Relaxed structures: P63/mmc Mg(0001) on C2/c Ba2ZnO3(001)

15 cells of Mg(0001) on 4 of Ba2ZnO3(001), with [25-70] along [010]; the film is strained by +3.6% and −1.0% in the plane and −0.6% along its normal. The learned potential PET-MAD placed the film on the substrate, for up to three pairs of terminations. DFT then relaxed up to 6 Å on each side of the interface, with the rest of the substrate held and the rest of the film rigid, and the same atoms of each slab alone.

The interface (Ba48Mg75O72Zn24), relaxed in r2SCAN+rVV10:
219
Lattice="0 11.3282 0 -11.6056 0 0 0 0 44.8" pbc="T T F"
O -10.901 4.355 7.147
O -5.098 4.355 7.147
O -7.999 10.02 7.147
O -2.196 10.02 7.147
Ba -8.427 4.28 7.462
Ba -2.624 4.28 7.462
Ba -11.329 9.944 7.462
Ba -5.526 9.944 7.462
O -8.69 1.947 8.311
O -2.887 1.947 8.311
O -11.592 7.611 8.311
O -5.789 7.611 8.311
Zn -8.353 0.021 8.48
Zn -2.55 0.021 8.48
Ba -11.277 2.322 8.522
Ba -5.474 2.322 8.522
Zn -11.254 5.685 8.48
Zn -5.451 5.685 8.48
Ba -8.376 7.986 8.522
Ba -2.573 7.986 8.522
O -6.741 4.572 9.639
O -0.938 4.572 9.639
O -9.6 5.615 9.606
O -3.797 5.615 9.606
O -9.642 10.236 9.639
O -3.84 10.236 9.639
O -6.698 11.279 9.606
O -0.895 11.279 9.606
Zn -8.001 5.649 10.725
Zn -2.198 5.649 10.725
Zn -10.902 11.313 10.725
Zn -5.099 11.313 10.725
Ba -8.02 2.306 10.909
Ba -2.217 2.306 10.909
Ba -10.921 7.97 10.909
Ba -5.118 7.97 10.909
O -10.65 1.919 11.122
O -4.847 1.919 11.122
O -7.749 7.583 11.122
O -1.946 7.583 11.122
Ba -10.914 4.479 11.832
Ba -5.111 4.479 11.832
Ba -8.013 10.143 11.832
Ba -2.21 10.143 11.832
O -8.167 4.546 12.366
O -2.364 4.546 12.366
O -11.068 10.21 12.366
O -5.266 10.21 12.366
O -7.858 1.118 13.228
O -2.055 1.118 13.228
O -10.759 6.782 13.228
O -4.957 6.782 13.228
Ba -10.905 1.177 13.741
Ba -5.103 1.177 13.741
Ba -8.004 6.841 13.741
Ba -2.201 6.841 13.741
O -11.204 3.725 14.463
O -5.401 3.725 14.463
O -8.303 9.389 14.463
O -2.5 9.389 14.463
Ba -8.001 3.339 14.711
Ba -2.198 3.339 14.711
Ba -10.902 9.003 14.711
Ba -5.099 9.003 14.711
Zn -10.913 5.641 14.844
Zn -5.11 5.641 14.844
Zn -8.012 11.305 14.844
Zn -2.209 11.305 14.844
O -9.273 1.077 15.931
O -3.471 1.077 15.931
O -9.273 5.631 15.931
O -3.471 5.631 15.931
O -6.372 6.741 15.931
O -0.569 6.741 15.931
O -6.372 11.295 15.931
O -0.569 11.295 15.931
Zn -7.634 5.641 17.017
Zn -1.831 5.641 17.017
Zn -10.535 11.305 17.017
Zn -4.733 11.305 17.017
Ba -10.546 3.339 17.15
Ba -4.743 3.339 17.15
Ba -7.645 9.003 17.15
Ba -1.842 9.003 17.15
O -7.343 3.725 17.398
O -1.54 3.725 17.398
O -10.244 9.389 17.398
O -4.442 9.389 17.398
Ba -7.642 1.177 18.121
Ba -1.839 1.177 18.121
Ba -10.543 6.841 18.121
Ba -4.74 6.841 18.121
O -10.689 1.118 18.633
O -4.886 1.118 18.633
O -7.787 6.782 18.633
O -1.985 6.782 18.633
O -10.38 4.546 19.495
O -4.577 4.546 19.495
O -7.478 10.21 19.495
O -1.676 10.21 19.495
Ba -7.627 4.468 19.993
Ba -1.833 4.48 20.03
Ba -4.771 10.121 19.997
Ba -10.551 10.155 20.039
O -7.878 1.938 20.702
O -10.698 7.604 20.736
O -2.169 1.93 20.771
O -5.055 7.575 20.782
Ba -10.554 2.332 20.915
Ba -1.791 7.974 20.926
Ba -4.75 2.29 20.952
Ba -7.692 7.968 20.976
Zn -7.686 0.021 21.108
Zn -1.871 0.009 21.121
Zn -10.51 5.69 21.122
Zn -4.728 5.662 21.136
O -0.204 4.621 22.141
O -6.072 0.057 22.223
O -0.271 0.054 22.234
O -5.974 4.467 22.172
O -3.166 10.209 22.198
O -8.938 10.25 22.198
O -8.873 5.631 22.271
O -3.131 5.712 22.293
Zn -7.179 5.622 23.231
Zn -10.203 0.128 23.318
Zn -1.408 5.784 23.342
Zn -4.428 11.29 23.252
O -9.798 2.016 23.355
Ba -7.277 2.316 23.407
O -1.099 7.693 23.383
Ba -4.314 8.005 23.433
Ba -1.458 2.276 23.474
Ba -10.205 7.956 23.559
O -4.077 1.795 23.839
O -6.85 7.489 23.762
Ba -10.203 4.311 24.267
Ba -4.249 4.353 24.348
Ba -7.393 10.036 24.337
Ba -1.462 9.998 24.325
O -1.337 4.482 24.752
O -10.476 10.222 24.76
O -6.944 4.722 24.993
O -4.775 10.387 24.988
Mg -6.851 6.665 25.749
Mg -4.391 0.965 25.8
Mg -1.174 4.738 26.711
Mg -10.532 10.728 26.684
Mg -7.07 3.752 26.797
Mg -5.146 9.514 26.883
Mg -1.568 1.566 27.317
Mg -3.512 6.899 27.263
Mg -7.476 0.638 27.416
Mg -10.08 2.49 27.445
Mg -0.123 7.728 27.399
Mg -9.551 5.641 27.487
Mg -8.417 8.572 27.515
Mg -3.965 3.601 27.658
Mg -2.2 9.919 27.667
Mg -7.679 4.871 29.836
Mg -1.514 6.368 29.802
Mg -3.09 0.406 29.893
Mg -11.532 1.059 29.888
Mg -5.489 2.522 29.926
Mg -10.818 4.171 29.919
Mg -4.607 5.58 29.931
Mg -6.805 7.828 29.923
Mg -3.79 8.629 29.916
Mg -9.2 10.246 29.868
Mg -6.099 10.817 29.862
Mg -8.476 1.894 30.015
Mg -2.19 3.337 29.976
Mg -9.949 7.208 30.008
Mg -0.617 9.386 30.035
Mg -7.86 0.114 32.494
Mg -4.766 0.869 32.494
Mg -1.671 1.624 32.494
Mg -10.181 2.379 32.494
Mg -7.087 3.135 32.494
Mg -3.992 3.89 32.494
Mg -0.897 4.645 32.494
Mg -9.408 5.4 32.494
Mg -6.313 6.155 32.494
Mg -3.218 6.911 32.494
Mg -0.123 7.666 32.494
Mg -8.634 8.421 32.494
Mg -5.539 9.176 32.494
Mg -2.444 9.931 32.494
Mg -10.955 10.687 32.494
Mg -3.014 0.35 35.074
Mg -11.525 1.105 35.074
Mg -8.43 1.86 35.074
Mg -5.335 2.615 35.074
Mg -2.24 3.371 35.074
Mg -10.751 4.126 35.074
Mg -7.656 4.881 35.074
Mg -4.561 5.636 35.074
Mg -1.467 6.391 35.074
Mg -9.977 7.147 35.074
Mg -6.883 7.902 35.074
Mg -3.788 8.657 35.074
Mg -0.693 9.412 35.074
Mg -9.204 10.167 35.074
Mg -6.109 10.923 35.074
Mg -7.861 0.114 37.672
Mg -4.766 0.87 37.672
Mg -1.671 1.625 37.672
Mg -10.182 2.38 37.672
Mg -7.087 3.135 37.672
Mg -3.992 3.89 37.672
Mg -0.897 4.646 37.672
Mg -9.408 5.401 37.672
Mg -6.313 6.156 37.672
Mg -3.219 6.911 37.672
Mg -0.124 7.667 37.672
Mg -8.634 8.422 37.672
Mg -5.54 9.177 37.672
Mg -2.445 9.932 37.672
Mg -10.956 10.687 37.672

The strained slab of P63/mmc Mg(0001) alone (Mg75), relaxed in r2SCAN+rVV10:
75
Lattice="0 11.3282 0 -11.6056 0 0 0 0 24" pbc="T T F"
Mg -7.878 0.09 6.823
Mg -4.784 0.844 6.827
Mg -1.69 1.601 6.828
Mg -10.2 2.356 6.824
Mg -7.106 3.112 6.827
Mg -4.01 3.866 6.826
Mg -0.914 4.622 6.826
Mg -9.424 5.378 6.828
Mg -6.33 6.131 6.83
Mg -3.237 6.888 6.826
Mg -0.141 7.642 6.828
Mg -8.651 8.398 6.827
Mg -5.558 9.153 6.825
Mg -2.461 9.908 6.829
Mg -10.972 10.665 6.829
Mg -3.038 0.322 9.425
Mg -11.55 1.075 9.424
Mg -8.455 1.831 9.422
Mg -5.36 2.587 9.423
Mg -2.267 3.343 9.425
Mg -10.775 4.096 9.422
Mg -7.683 4.85 9.424
Mg -4.583 5.607 9.425
Mg -1.489 6.363 9.423
Mg -10 7.117 9.423
Mg -6.904 7.872 9.423
Mg -3.812 8.629 9.422
Mg -0.717 9.384 9.426
Mg -9.227 10.137 9.425
Mg -6.135 10.896 9.423
Mg -7.874 0.089 11.998
Mg -4.779 0.844 11.998
Mg -1.684 1.6 11.998
Mg -10.195 2.355 11.998
Mg -7.1 3.11 11.998
Mg -4.005 3.865 11.998
Mg -0.91 4.62 11.998
Mg -9.421 5.376 11.998
Mg -6.326 6.131 11.998
Mg -3.231 6.886 11.998
Mg -0.137 7.641 11.998
Mg -8.647 8.397 11.998
Mg -5.553 9.152 11.998
Mg -2.458 9.907 11.998
Mg -10.968 10.662 11.998
Mg -3.027 0.325 14.578
Mg -11.538 1.08 14.578
Mg -8.443 1.835 14.578
Mg -5.348 2.591 14.578
Mg -2.254 3.346 14.578
Mg -10.764 4.101 14.578
Mg -7.67 4.856 14.578
Mg -4.575 5.612 14.578
Mg -1.48 6.367 14.578
Mg -9.991 7.122 14.578
Mg -6.896 7.877 14.578
Mg -3.801 8.633 14.578
Mg -0.706 9.388 14.578
Mg -9.217 10.143 14.578
Mg -6.122 10.898 14.578
Mg -7.874 0.09 17.177
Mg -4.779 0.845 17.177
Mg -1.684 1.6 17.177
Mg -10.195 2.356 17.177
Mg -7.1 3.111 17.177
Mg -4.005 3.866 17.177
Mg -0.911 4.621 17.177
Mg -9.421 5.376 17.177
Mg -6.327 6.132 17.177
Mg -3.232 6.887 17.177
Mg -0.137 7.642 17.177
Mg -8.648 8.397 17.177
Mg -5.553 9.152 17.177
Mg -2.458 9.908 17.177
Mg -10.969 10.663 17.177
